Relaxed structures from a DFT study of an N vacancy near the interface of pseudomorphic Al0.25Ga0.75N on GaN(0001)

They can include metastable forms and reference structures, such as a clean host or a free molecule. Learned potentials proposed many of the starting structures, and made any amorphous part.

A periodic cell (Al40Ga280N319, net moment 1 μB), relaxed in HSE06:
639
Lattice="12.7344 11.0283 0 -12.7344 11.0283 0 0 0 25.7721" pbc="T T T"
N 6.437 7.392 0.605
N 0.002 1.844 0.712
N -4.779 4.597 0.712
N -1.59 4.599 0.713
N 1.588 4.595 0.713
N 4.78 4.638 0.742
N 3.222 7.335 0.742
N -6.367 7.357 0.669
N -3.182 7.359 0.715
N 0.01 7.351 0.671
N -11.136 10.114 0.712
N -7.96 10.117 0.715
N -4.775 10.118 0.717
N -1.59 10.107 0.716
N 1.609 10.094 0.724
N 4.775 10.106 0.709
N 7.978 10.124 0.7
N 11.149 10.113 0.707
N -9.547 12.88 0.67
N -6.371 12.89 0.724
N -3.183 12.868 0.67
N 0.005 12.862 0.716
N 3.185 12.864 0.668
N 6.367 12.869 0.711
N 9.555 12.874 0.665
N -4.777 15.625 0.709
N -1.587 15.62 0.712
N 1.591 15.621 0.712
N 4.776 15.623 0.712
N -3.16 18.388 0.7
N 0.009 18.383 0.665
N 3.187 18.386 0.712
Ga -3.184 3.675 1.335
Ga 3.185 3.687 1.34
Ga -4.78 6.439 1.336
Ga -1.584 6.44 1.338
Ga 1.599 6.432 1.341
Ga -9.549 9.194 1.349
Ga -6.368 9.19 1.337
Ga 0.004 9.182 1.34
Ga 6.386 9.204 1.313
Ga 9.56 9.194 1.339
Ga -1.596 11.95 1.337
Ga 1.602 11.939 1.339
Ga 4.772 11.946 1.334
Ga -11.135 11.957 1.336
Ga -7.965 11.96 1.34
Ga -4.776 11.962 1.34
Ga 7.969 11.958 1.332
Ga 11.14 11.953 1.333
Ga -3.185 14.701 1.335
Ga 0.002 14.7 1.348
Ga 3.184 14.696 1.335
Ga 6.366 14.705 1.348
Ga -4.754 17.47 1.313
Ga -1.575 17.464 1.332
Ga 1.592 17.464 1.335
Ga 4.781 17.465 1.336
Ga 0.005 20.216 1.333
Ga -0.002 3.679 1.351
Ga 4.883 6.497 1.37
Ga -3.185 9.195 1.351
Ga 3.2 9.17 1.369
Ga -6.377 14.73 1.369
N -3.193 3.673 3.293
N -0.02 3.669 3.303
N 3.151 3.661 3.292
N -4.785 6.434 3.293
N -1.603 6.435 3.295
N 1.559 6.416 3.292
N 3.206 9.098 3.323
N -9.552 9.191 3.302
N -6.371 9.192 3.294
N -3.192 9.198 3.304
N -0.003 9.183 3.297
N 6.372 9.199 3.27
N 9.553 9.189 3.292
N -11.149 11.944 3.294
N -1.6 11.948 3.295
N 1.6 11.918 3.297
N 4.766 11.931 3.292
N 7.958 11.947 3.29
N 11.134 11.945 3.291
N -7.968 11.955 3.297
N -4.795 11.973 3.298
N -3.2 14.705 3.292
N -0.003 14.694 3.301
N 3.179 14.693 3.293
N 6.36 14.698 3.3
N -6.436 14.772 3.324
N -4.764 17.46 3.27
N -1.589 17.458 3.29
N 1.59 17.458 3.292
N 4.774 17.46 3.293
N -0.001 20.213 3.291
Ga 6.326 7.327 3.803
Ga -0.009 1.832 3.931
Ga -4.783 4.594 3.929
Ga -1.606 4.596 3.932
Ga 1.568 4.584 3.936
Ga -0.014 7.35 3.938
Ga -6.373 7.354 3.934
Ga -3.194 7.356 3.931
Ga -11.147 10.107 3.93
Ga -7.961 10.114 3.932
Ga -4.787 10.124 3.93
Ga -1.593 10.11 3.932
Ga 1.606 10.069 3.935
Ga 4.771 10.086 3.927
Ga 7.962 10.107 3.924
Ga 11.143 10.108 3.926
Ga -9.561 12.861 3.938
Ga -6.394 12.902 3.935
Ga -3.191 12.87 3.934
Ga 0.003 12.851 3.929
Ga 3.181 12.855 3.933
Ga 6.36 12.856 3.927
Ga 9.546 12.865 3.932
Ga -4.796 15.631 3.927
Ga -1.6 15.619 3.926
Ga 1.589 15.618 3.929
Ga 4.769 15.62 3.929
Ga -3.182 18.381 3.924
Ga -0.001 18.377 3.932
Ga 3.181 18.378 3.93
Ga 4.664 4.682 3.977
Ga 3.2 7.214 3.977
N 6.33 7.331 5.806
N -0.009 1.833 5.888
N -4.783 4.593 5.886
N -1.603 4.592 5.889
N 1.577 4.589 5.894
N 4.762 4.582 5.93
N -0.011 7.348 5.894
N 3.164 7.348 5.93
N -6.374 7.352 5.889
N -3.193 7.352 5.888
N -11.149 10.105 5.887
N -7.965 10.11 5.889
N -4.782 10.111 5.887
N -1.596 10.107 5.889
N 1.587 10.103 5.889
N 4.767 10.104 5.882
N 7.95 10.1 5.879
N 11.136 10.105 5.884
N -9.561 12.862 5.893
N -6.376 12.867 5.889
N -3.189 12.866 5.889
N -0.004 12.861 5.886
N 3.179 12.861 5.888
N 6.361 12.861 5.883
N 9.542 12.861 5.888
N -4.784 15.619 5.882
N -1.598 15.62 5.883
N 1.587 15.62 5.886
N 4.769 15.621 5.886
N -3.195 18.376 5.879
N -0.007 18.376 5.887
N 3.178 18.378 5.887
Ga -3.194 3.672 6.524
Ga -0.014 3.67 6.528
Ga 3.164 3.667 6.54
Ga -4.783 6.431 6.523
Ga -1.604 6.43 6.526
Ga 1.573 6.423 6.54
Ga 4.762 6.426 6.532
Ga -9.556 9.188 6.523
Ga -6.373 9.191 6.524
Ga -3.191 9.19 6.523
Ga -0.006 9.187 6.527
Ga 3.176 9.189 6.53
Ga 6.355 9.169 6.491
Ga 9.544 9.185 6.518
Ga -11.152 11.942 6.526
Ga -7.966 11.947 6.527
Ga -4.783 11.948 6.522
Ga -1.597 11.945 6.523
Ga 1.587 11.941 6.521
Ga 4.771 11.94 6.52
Ga 7.95 11.939 6.519
Ga 11.134 11.942 6.523
Ga -6.372 14.701 6.53
Ga -3.191 14.705 6.52
Ga -0.006 14.7 6.52
Ga 3.178 14.7 6.522
Ga 6.36 14.7 6.521
Ga -4.799 17.461 6.491
Ga -1.602 17.457 6.518
Ga 1.586 17.458 6.522
Ga 4.769 17.459 6.523
Ga -0.007 20.215 6.522
N -3.192 3.672 8.479
N -0.01 3.672 8.486
N 3.172 3.672 8.492
N -4.782 6.431 8.479
N -1.601 6.43 8.482
N 1.581 6.427 8.492
N 4.771 6.432 8.486
N -9.556 9.188 8.482
N -6.373 9.189 8.48
N -3.19 9.189 8.482
N -0.006 9.188 8.482
N 3.177 9.19 8.487
N 6.361 9.179 8.456
N 9.545 9.187 8.475
N -11.15 11.943 8.482
N -7.965 11.946 8.482
N -4.782 11.946 8.479
N -1.598 11.946 8.479
N 1.586 11.944 8.478
N 4.771 11.942 8.476
N 7.952 11.942 8.475
N 11.135 11.943 8.479
N -6.371 14.701 8.488
N -3.19 14.704 8.476
N -0.006 14.702 8.479
N 3.178 14.701 8.478
N 6.361 14.701 8.48
N -4.789 17.462 8.456
N -1.6 17.458 8.474
N 1.586 17.458 8.478
N 4.769 17.459 8.479
N -0.006 20.215 8.478
Ga -0.008 1.832 9.118
Ga -4.782 4.593 9.116
Ga -1.602 4.593 9.119
Ga 1.582 4.591 9.126
Ga 4.768 4.592 9.117
Ga -3.191 7.349 9.117
Ga 3.176 7.349 9.117
Ga 6.362 7.349 9.113
Ga -6.374 7.35 9.114
Ga -0.01 7.35 9.12
Ga -11.15 10.106 9.117
Ga -7.964 10.108 9.117
Ga -4.782 10.109 9.116
Ga -1.597 10.109 9.117
Ga 1.585 10.108 9.119
Ga 4.775 10.104 9.11
Ga 7.948 10.102 9.105
Ga 11.137 10.106 9.114
Ga -9.558 12.861 9.12
Ga -6.372 12.863 9.119
Ga -3.19 12.866 9.112
Ga -0.005 12.863 9.115
Ga 3.179 12.862 9.111
Ga 6.361 12.861 9.113
Ga 9.543 12.861 9.112
Ga -4.78 15.627 9.11
Ga -1.598 15.622 9.113
Ga 1.588 15.621 9.114
Ga 4.768 15.621 9.115
Ga -3.194 18.375 9.105
Ga -0.007 18.377 9.111
Ga 3.178 18.376 9.115
N -0.006 1.833 11.075
N -4.778 4.595 11.073
N -1.6 4.595 11.076
N 1.587 4.594 11.081
N 4.768 4.594 11.075
N -3.189 7.348 11.075
N 3.178 7.347 11.075
N -6.372 7.351 11.068
N -0.007 7.351 11.073
N 6.363 7.351 11.066
N -11.15 10.108 11.074
N -7.961 10.109 11.074
N -4.782 10.11 11.074
N -1.594 10.11 11.074
N 1.585 10.109 11.075
N 4.776 10.108 11.069
N 7.95 10.107 11.065
N 11.14 10.108 11.071
N -9.556 12.863 11.073
N -6.372 12.862 11.076
N -3.188 12.866 11.067
N -0.004 12.862 11.072
N 3.18 12.864 11.066
N 6.363 12.862 11.071
N 9.545 12.864 11.066
N -4.777 15.626 11.069
N -1.598 15.623 11.07
N 1.59 15.623 11.072
N 4.769 15.623 11.072
N -3.19 18.375 11.065
N -0.005 18.378 11.066
N 3.179 18.376 11.073
Ga -3.189 3.671 11.711
Ga -0.007 3.673 11.704
Ga 3.179 3.671 11.714
Ga -4.782 6.433 11.712
Ga -1.596 6.433 11.714
Ga 1.584 6.433 11.714
Ga 4.773 6.433 11.711
Ga -9.555 9.188 11.7
Ga -6.371 9.186 11.712
Ga -3.188 9.189 11.701
Ga -0.005 9.187 11.714
Ga 3.18 9.189 11.698
Ga 6.363 9.186 11.71
Ga 9.545 9.187 11.694
Ga -11.146 11.946 11.714
Ga -7.965 11.946 11.714
Ga -4.777 11.947 11.712
Ga -1.598 11.948 11.711
Ga 1.59 11.947 11.711
Ga 4.77 11.945 11.708
Ga 7.956 11.945 11.707
Ga 11.135 11.945 11.711
Ga -6.371 14.704 11.698
Ga -3.188 14.702 11.709
Ga -0.004 14.703 11.698
Ga 3.179 14.7 11.71
Ga 6.362 14.702 11.699
Ga -4.781 17.461 11.71
Ga -1.596 17.461 11.707
Ga 1.585 17.46 11.71
Ga 4.773 17.461 11.711
Ga -0.005 20.214 11.71
N -9.553 9.19 13.649
N -3.186 9.19 13.65
N 3.181 9.19 13.647
N 9.547 9.189 13.643
N -6.369 14.704 13.648
N -0.003 14.704 13.647
N 6.364 14.703 13.647
N -3.187 3.64 13.672
N 3.181 3.641 13.674
N -0.004 3.675 13.651
N -4.809 6.45 13.673
N -1.565 6.45 13.675
N 1.559 6.45 13.675
N 4.803 6.45 13.672
N -6.37 9.155 13.673
N -0.003 9.155 13.674
N 6.365 9.155 13.67
N -11.116 11.964 13.674
N -7.992 11.964 13.674
N -4.748 11.964 13.673
N -1.625 11.964 13.672
N 1.619 11.964 13.672
N 4.743 11.964 13.67
N 7.986 11.963 13.669
N 11.109 11.964 13.671
N -3.186 14.669 13.67
N 3.181 14.669 13.671
N -4.808 17.478 13.67
N -1.565 17.478 13.669
N 1.559 17.478 13.671
N 4.803 17.478 13.672
N -0.003 20.183 13.671
Ga -0.003 1.839 14.29
Ga -4.78 4.594 14.289
Ga -1.594 4.594 14.29
Ga 1.587 4.594 14.29
Ga 4.775 4.594 14.289
Al -6.37 7.352 14.275
Ga -3.187 7.354 14.29
Al -0.003 7.352 14.277
Ga 3.181 7.354 14.288
Al 6.365 7.352 14.274
Ga -11.144 10.107 14.289
Ga -7.963 10.108 14.29
Ga -4.776 10.108 14.29
Ga -1.596 10.108 14.29
Ga 1.591 10.108 14.289
Ga 4.771 10.108 14.287
Ga 7.958 10.107 14.286
Ga 11.138 10.107 14.286
Al -9.553 12.866 14.276
Ga -6.369 12.868 14.289
Al -3.186 12.866 14.275
Ga -0.003 12.868 14.288
Al 3.181 12.866 14.274
Ga 6.365 12.867 14.286
Al 9.548 12.865 14.273
Ga -4.779 15.622 14.287
Ga -1.593 15.622 14.286
Ga 1.588 15.622 14.287
Ga 4.774 15.622 14.288
Ga -3.186 18.382 14.286
Al -0.003 18.379 14.273
Ga 3.181 18.381 14.288
N -0.001 1.874 16.247
N -4.807 4.578 16.245
N -1.563 4.578 16.247
N 1.561 4.578 16.247
N 4.805 4.578 16.245
N -6.368 7.353 16.171
N -3.185 7.388 16.247
N -0.001 7.353 16.172
N 3.183 7.388 16.245
N 6.367 7.353 16.169
N -11.113 10.092 16.246
N -7.99 10.092 16.247
N -4.746 10.092 16.247
N -1.623 10.092 16.247
N 1.621 10.092 16.245
N 4.744 10.092 16.244
N 7.989 10.092 16.243
N 11.112 10.092 16.243
N -9.552 12.867 16.172
N -6.368 12.902 16.246
N -3.184 12.866 16.17
N -0.001 12.901 16.245
N 3.182 12.867 16.169
N 6.366 12.902 16.243
N 9.55 12.867 16.169
N -4.806 15.606 16.244
N -1.562 15.606 16.243
N 1.561 15.606 16.244
N 4.804 15.606 16.245
N -3.184 18.416 16.243
N 0 18.381 16.168
N 3.183 18.416 16.245
Ga -3.185 3.668 16.849
Al 0 3.677 16.846
Ga 3.183 3.668 16.85
Ga -4.784 6.438 16.85
Ga 1.584 6.438 16.85
Ga 4.782 6.438 16.848
Al -9.551 9.191 16.845
Al -3.184 9.191 16.847
Al 3.183 9.191 16.844
Ga 6.367 9.183 16.846
Al 9.551 9.191 16.841
Ga -11.136 11.952 16.85
Ga -4.769 11.952 16.85
Ga -1.6 11.952 16.85
Ga 1.598 11.952 16.849
Ga 4.767 11.952 16.847
Ga 7.965 11.953 16.846
Ga 11.135 11.952 16.847
Al -6.368 14.705 16.844
Ga -3.184 14.696 16.848
Al 0 14.704 16.844
Ga 3.183 14.696 16.848
Al 6.366 14.705 16.844
Ga -4.783 17.466 16.846
Ga -1.584 17.465 16.846
Ga 1.584 17.466 16.848
Ga 4.782 17.466 16.849
Ga 0 20.21 16.847
Ga -1.585 6.438 16.851
Ga -6.368 9.182 16.85
Ga -0.001 9.183 16.85
Ga -7.967 11.952 16.85
N 0.002 3.679 18.739
N -9.549 9.192 18.738
N -3.183 9.192 18.739
N 3.184 9.191 18.736
N 9.553 9.192 18.733
N -6.367 14.705 18.736
N 0.001 14.705 18.737
N 6.368 14.706 18.736
N -3.183 3.641 18.806
N 3.184 3.641 18.807
N -4.807 6.454 18.807
N -1.558 6.454 18.808
N 1.56 6.453 18.808
N 4.809 6.454 18.805
N -6.366 9.155 18.808
N 0.001 9.154 18.808
N 6.368 9.155 18.803
N -11.108 11.968 18.807
N -7.991 11.968 18.808
N -4.743 11.968 18.808
N -1.623 11.967 18.807
N 1.625 11.966 18.806
N 4.743 11.968 18.804
N 7.993 11.969 18.803
N 11.112 11.968 18.805
N -3.182 14.667 18.805
N 3.184 14.668 18.806
N -4.806 17.481 18.804
N -1.556 17.481 18.803
N 1.561 17.481 18.805
N 4.809 17.482 18.806
N 0.002 20.183 18.804
Ga 0.001 1.848 19.41
Ga -4.782 4.593 19.41
Ga -1.584 4.593 19.411
Ga 1.587 4.594 19.413
Ga 4.784 4.593 19.41
Al -6.366 7.354 19.41
Ga -3.183 7.362 19.412
Al 0.002 7.354 19.412
Ga 3.185 7.362 19.409
Al 6.369 7.354 19.405
Ga -11.134 10.107 19.41
Ga -7.965 10.108 19.412
Ga -4.768 10.108 19.413
Ga -1.597 10.106 19.413
Ga 1.6 10.106 19.412
Ga 4.768 10.107 19.407
Ga 7.969 10.108 19.404
Ga 11.138 10.108 19.407
Al -9.549 12.869 19.412
Ga -6.366 12.876 19.412
Al -3.183 12.867 19.41
Ga 0.001 12.875 19.411
Al 3.184 12.867 19.409
Ga 6.368 12.876 19.408
Al 9.552 12.869 19.407
Ga -4.781 15.619 19.407
Ga -1.583 15.62 19.409
Ga 1.586 15.62 19.41
Ga 4.783 15.621 19.41
Ga -3.18 18.39 19.404
Al 0.002 18.382 19.407
Ga 3.185 18.39 19.41
N -6.365 7.355 21.3
N 0.005 7.354 21.303
N 6.373 7.356 21.295
N -9.547 12.872 21.303
N -3.182 12.867 21.3
N 3.184 12.868 21.299
N 9.554 12.871 21.297
N 0.005 18.383 21.297
N 0.003 1.879 21.369
N -4.806 4.579 21.368
N -1.557 4.58 21.369
N 1.564 4.58 21.373
N 4.811 4.58 21.368
N -3.181 7.392 21.371
N 3.187 7.392 21.367
N -11.107 10.095 21.368
N -7.989 10.095 21.37
N -4.741 10.094 21.371
N -1.621 10.092 21.371
N 1.628 10.091 21.371
N 4.743 10.094 21.364
N 7.998 10.096 21.36
N 11.116 10.095 21.365
N -6.365 12.908 21.371
N 0.003 12.904 21.37
N 6.369 12.906 21.366
N -4.805 15.604 21.365
N -1.556 15.605 21.367
N 1.561 15.606 21.368
N 4.809 15.607 21.368
N -3.176 18.421 21.361
N 3.187 18.421 21.368
Ga -3.181 3.671 21.971
Al 0.003 3.68 21.974
Ga 3.189 3.673 21.978
Ga -4.781 6.44 21.973
Ga -1.581 6.441 21.974
Ga 1.591 6.442 21.978
Ga 4.787 6.441 21.966
Al -9.548 9.193 21.974
Ga -6.365 9.185 21.974
Al -3.182 9.193 21.976
Ga 0.003 9.184 21.976
Al 3.187 9.19 21.976
Ga 6.372 9.191 21.958
Al 9.556 9.194 21.966
Ga -11.132 11.956 21.973
Ga -7.964 11.956 21.976
Ga -4.767 11.955 21.976
Ga -1.597 11.953 21.974
Ga 1.602 11.951 21.974
Ga 4.77 11.954 21.97
Ga 7.97 11.957 21.967
Ga 11.138 11.955 21.97
Al -6.366 14.709 21.976
Ga -3.181 14.697 21.971
Al 0.003 14.705 21.973
Ga 3.185 14.697 21.972
Al 6.369 14.707 21.972
Ga -4.773 17.466 21.958
Ga -1.578 17.467 21.968
Ga 1.588 17.467 21.971
Ga 4.785 17.468 21.972
Ga 0.004 20.213 21.97
N -3.181 3.642 23.928
N 3.194 3.648 23.938
N 0.004 3.681 23.867
N -4.807 6.457 23.93
N -1.552 6.458 23.931
N 1.57 6.459 23.938
N 4.824 6.462 23.923
N -9.547 9.194 23.867
N -6.365 9.155 23.931
N -3.182 9.195 23.87
N 0.005 9.153 23.934
N 3.19 9.185 23.872
N 6.375 9.167 23.909
N 9.558 9.195 23.858
N -11.103 11.974 23.93
N -7.989 11.973 23.933
N -4.742 11.974 23.934
N -1.624 11.968 23.931
N 1.63 11.963 23.933
N 4.743 11.969 23.927
N 7.998 11.975 23.923
N 11.112 11.972 23.927
N -6.369 14.714 23.872
N -3.18 14.666 23.928
N 0.004 14.703 23.867
N 3.186 14.665 23.929
N 6.369 14.707 23.866
N -4.791 17.48 23.91
N -1.548 17.481 23.924
N 1.563 17.482 23.928
N 4.813 17.483 23.929
N 0.006 20.182 23.927
Ga 0.003 1.848 24.531
Ga -4.778 4.596 24.531
Ga -1.585 4.597 24.532
Ga 1.59 4.596 24.534
Ga 4.786 4.613 24.545
Al -6.365 7.356 24.541
Ga -3.181 7.361 24.533
Al 0.007 7.355 24.544
Ga 3.204 7.354 24.545
Al 6.391 7.367 24.498
Ga -11.134 10.112 24.531
Ga -7.961 10.112 24.533
Ga -4.77 10.113 24.534
Ga -1.593 10.108 24.534
Ga 1.605 10.102 24.539
Ga 4.775 10.109 24.527
Ga 7.972 10.115 24.52
Ga 11.144 10.111 24.527
Al -9.546 12.875 24.544
Ga -6.367 12.882 24.54
Al -3.181 12.869 24.542
Ga 0.004 12.869 24.533
Al 3.186 12.866 24.541
Ga 6.37 12.874 24.529
Al 9.555 12.872 24.538
Ga -4.776 15.624 24.528
Ga -1.583 15.622 24.529
Ga 1.59 15.622 24.531
Ga 4.781 15.623 24.531
Ga -3.172 18.389 24.52
Al 0.007 18.383 24.538
Ga 3.187 18.389 24.531
